Relaxed structures: Fm-3m Pt(100) on Pnma NiSi(001)

13 cells of Pt(100) on 6 of NiSi(001), with [05-1] along [010]; the film is strained by +1.8% and −0.5% in the plane and −1.0% along its normal. The learned potential PET-MAD placed the film on the substrate, for up to three pairs of terminations. DFT then relaxed up to 6 Å on each side of the interface, with the rest of the substrate held and the rest of the film rigid, and the same atoms of each slab alone.

The interface (Ni60Pt78Si60), relaxed in r2SCAN+rVV10:
198
Lattice="9.9855 0 0 0 10.218 0 0 0 38.4" pbc="T T F"
Si 2.498 0.936 7.253
Si 5.826 0.936 7.253
Si 9.155 0.936 7.253
Si 2.498 6.045 7.253
Si 5.826 6.045 7.253
Si 9.155 6.045 7.253
Ni 0.832 2.421 7.67
Ni 4.16 2.421 7.67
Ni 7.489 2.421 7.67
Ni 0.832 7.53 7.67
Ni 4.16 7.53 7.67
Ni 7.489 7.53 7.67
Ni 0.833 5.022 8.332
Ni 4.161 5.022 8.332
Ni 7.49 5.022 8.332
Ni 0.833 10.131 8.332
Ni 4.161 10.131 8.332
Ni 7.49 10.131 8.332
Si 2.496 3.463 8.807
Si 5.825 3.463 8.807
Si 9.153 3.463 8.807
Si 2.496 8.572 8.807
Si 5.825 8.572 8.807
Si 9.153 8.572 8.807
Si 0.832 1.612 9.825
Si 4.161 1.612 9.825
Si 7.489 1.612 9.825
Si 0.832 6.721 9.825
Si 4.161 6.721 9.825
Si 7.489 6.721 9.825
Ni 2.496 0.024 10.38
Ni 5.825 0.024 10.38
Ni 9.153 0.024 10.38
Ni 2.496 5.133 10.38
Ni 5.825 5.133 10.38
Ni 9.153 5.133 10.38
Ni 2.496 2.599 11.04
Ni 5.825 2.599 11.04
Ni 9.153 2.599 11.04
Ni 2.496 7.708 11.04
Ni 5.825 7.708 11.04
Ni 9.153 7.708 11.04
Si 0.833 4.193 11.637
Si 4.161 4.193 11.637
Si 7.49 4.193 11.637
Si 0.833 9.302 11.637
Si 4.161 9.302 11.637
Si 7.49 9.302 11.637
Si 2.496 0.914 12.552
Si 5.825 0.914 12.552
Si 9.153 0.914 12.552
Si 2.496 6.023 12.552
Si 5.825 6.023 12.552
Si 9.153 6.023 12.552
Ni 0.832 2.513 13.14
Ni 4.161 2.513 13.14
Ni 7.489 2.513 13.14
Ni 0.832 7.622 13.14
Ni 4.161 7.622 13.14
Ni 7.489 7.622 13.14
Ni 0.832 5.068 13.823
Ni 4.161 5.068 13.823
Ni 7.489 5.068 13.823
Ni 0.832 10.177 13.823
Ni 4.161 10.177 13.823
Ni 7.489 10.177 13.823
Si 2.496 3.469 14.411
Si 5.825 3.469 14.411
Si 9.153 3.469 14.411
Si 2.496 8.578 14.411
Si 5.825 8.578 14.411
Si 9.153 8.578 14.411
Si 0.828 1.637 15.342
Si 4.161 1.644 15.333
Si 7.504 6.745 15.332
Si 7.503 1.651 15.371
Si 4.173 6.741 15.354
Si 0.817 6.75 15.363
Ni 2.524 0.04 15.881
Ni 5.837 0.046 15.925
Ni 9.143 0.045 15.932
Ni 2.467 5.159 15.938
Ni 5.859 5.157 15.894
Ni 9.164 5.12 15.973
Ni 2.489 2.627 16.571
Ni 5.793 2.612 16.595
Ni 9.198 2.58 16.65
Ni 2.514 7.699 16.591
Ni 5.859 7.721 16.587
Ni 9.117 7.697 16.607
Si 0.836 9.303 17.146
Si 7.478 4.151 17.247
Si 4.171 4.261 17.201
Si 4.181 9.286 17.242
Si 0.853 4.216 17.319
Si 7.507 9.368 17.253
Si 2.572 0.895 18.027
Si 5.751 0.921 18.104
Si 5.928 6.039 18.099
Si 9.095 6.002 18.198
Si 2.526 6.074 18.184
Si 9.262 1.032 18.348
Ni 4.034 2.532 18.623
Ni 0.78 7.582 18.588
Ni 7.404 2.484 18.727
Ni 7.494 7.666 18.688
Ni 1.091 2.55 18.801
Ni 4.298 7.66 18.751
Ni 1.037 10.117 19.229
Ni 4.26 5.201 19.264
Ni 7.457 0.04 19.36
Ni 7.457 5.01 19.374
Ni 0.808 5.126 19.447
Ni 4.093 10.17 19.414
Si 9.264 8.805 19.748
Si 9.188 3.331 19.947
Si 2.806 3.762 20.124
Si 2.393 8.057 20.062
Si 6.018 8.612 20.118
Si 5.545 2.31 20.256
Pt 9.531 0.987 21.012
Pt 2.692 5.824 21.344
Pt 6.549 6.564 21.252
Pt 0.431 7.396 21.32
Pt 3.442 1.841 21.362
Pt 5.793 0.34 21.517
Pt 7.447 2.781 21.456
Pt 1.023 3.316 21.494
Pt 5.044 4.273 21.488
Pt 8.893 5.175 21.461
Pt 4.226 8.152 21.492
Pt 8.015 8.904 21.645
Pt 1.946 9.811 21.558
Pt 7.757 0.766 23.449
Pt 3.075 3.873 23.45
Pt 0.803 5.464 23.441
Pt 4.635 6.229 23.44
Pt 1.536 1.524 23.471
Pt 5.427 2.323 23.495
Pt 9.237 3.095 23.527
Pt 6.957 4.715 23.457
Pt 8.489 7.014 23.494
Pt 2.325 7.78 23.5
Pt 6.12 8.563 23.549
Pt 0.042 9.401 23.47
Pt 3.864 10.196 23.505
Pt 5.8 0.36 25.429
Pt 9.631 1.141 25.429
Pt 3.487 1.937 25.426
Pt 7.316 2.716 25.434
Pt 1.189 3.508 25.431
Pt 5.023 4.292 25.412
Pt 8.871 5.079 25.432
Pt 2.721 5.84 25.412
Pt 6.549 6.627 25.433
Pt 0.416 7.425 25.433
Pt 8.1 9.006 25.417
Pt 1.952 9.795 25.431
Pt 4.23 8.204 25.451
Pt 7.71 0.75 27.352
Pt 1.565 1.536 27.352
Pt 5.406 2.322 27.352
Pt 9.247 3.108 27.352
Pt 3.102 3.894 27.352
Pt 6.942 4.681 27.352
Pt 0.797 5.466 27.352
Pt 4.638 6.253 27.352
Pt 8.479 7.038 27.352
Pt 2.334 7.824 27.352
Pt 6.174 8.611 27.352
Pt 0.029 9.396 27.352
Pt 3.87 10.182 27.352
Pt 5.792 0.357 29.292
Pt 9.633 1.143 29.292
Pt 3.488 1.929 29.292
Pt 7.329 2.715 29.292
Pt 1.184 3.501 29.292
Pt 5.024 4.287 29.292
Pt 8.865 5.073 29.292
Pt 2.72 5.859 29.292
Pt 6.56 6.645 29.292
Pt 0.415 7.431 29.292
Pt 4.256 8.217 29.292
Pt 8.097 9.003 29.292
Pt 1.952 9.789 29.292
Pt 7.713 0.752 31.184
Pt 1.569 1.538 31.184
Pt 5.409 2.324 31.184
Pt 9.25 3.11 31.184
Pt 3.105 3.896 31.184
Pt 6.945 4.682 31.184
Pt 0.8 5.468 31.184
Pt 4.641 6.254 31.184
Pt 8.482 7.04 31.184
Pt 2.337 7.825 31.184
Pt 6.177 8.611 31.184
Pt 0.032 9.398 31.184
Pt 3.873 10.184 31.184

The strained slab of Fm-3m Pt(100) alone (Pt78), relaxed in r2SCAN+rVV10:
78
Lattice="9.9855 0 0 0 10.218 0 0 0 23.04" pbc="T T F"
Pt 5.811 0.387 6.742
Pt 9.652 1.173 6.742
Pt 3.507 1.959 6.742
Pt 7.348 2.745 6.742
Pt 1.202 3.531 6.742
Pt 5.043 4.317 6.742
Pt 8.884 5.103 6.742
Pt 2.739 5.889 6.742
Pt 6.579 6.675 6.742
Pt 0.434 7.461 6.742
Pt 4.275 8.247 6.742
Pt 8.116 9.033 6.742
Pt 1.971 9.819 6.742
Pt 7.731 0.779 8.63
Pt 1.586 1.565 8.63
Pt 5.427 2.351 8.63
Pt 9.267 3.137 8.631
Pt 3.122 3.923 8.63
Pt 6.963 4.709 8.631
Pt 0.818 5.495 8.63
Pt 4.659 6.281 8.63
Pt 8.499 7.067 8.63
Pt 2.354 7.853 8.63
Pt 6.195 8.639 8.63
Pt 0.05 9.425 8.63
Pt 3.891 10.211 8.63
Pt 5.81 0.386 10.556
Pt 9.651 1.172 10.556
Pt 3.506 1.958 10.556
Pt 7.346 2.744 10.556
Pt 1.201 3.529 10.556
Pt 5.042 4.316 10.556
Pt 8.883 5.102 10.556
Pt 2.737 5.887 10.556
Pt 6.578 6.674 10.556
Pt 0.433 7.459 10.556
Pt 4.274 8.245 10.556
Pt 8.114 9.032 10.556
Pt 1.969 9.817 10.556
Pt 7.73 0.778 12.488
Pt 1.585 1.564 12.488
Pt 5.426 2.35 12.488
Pt 9.266 3.136 12.488
Pt 3.121 3.922 12.488
Pt 6.962 4.708 12.488
Pt 0.817 5.494 12.488
Pt 4.657 6.28 12.488
Pt 8.498 7.066 12.488
Pt 2.353 7.852 12.488
Pt 6.194 8.638 12.488
Pt 0.049 9.424 12.488
Pt 3.889 10.21 12.488
Pt 5.812 0.385 14.428
Pt 9.652 1.171 14.428
Pt 3.507 1.957 14.428
Pt 7.348 2.743 14.428
Pt 1.203 3.529 14.428
Pt 5.044 4.315 14.428
Pt 8.884 5.101 14.428
Pt 2.739 5.887 14.428
Pt 6.58 6.673 14.428
Pt 0.435 7.459 14.428
Pt 4.276 8.245 14.428
Pt 8.116 9.031 14.428
Pt 1.971 9.817 14.428
Pt 7.733 0.779 16.32
Pt 1.588 1.565 16.32
Pt 5.429 2.351 16.32
Pt 9.269 3.137 16.32
Pt 3.124 3.923 16.32
Pt 6.965 4.709 16.32
Pt 0.82 5.495 16.32
Pt 4.661 6.281 16.32
Pt 8.501 7.067 16.32
Pt 2.356 7.853 16.32
Pt 6.197 8.639 16.32
Pt 0.052 9.425 16.32
Pt 3.892 10.211 16.32
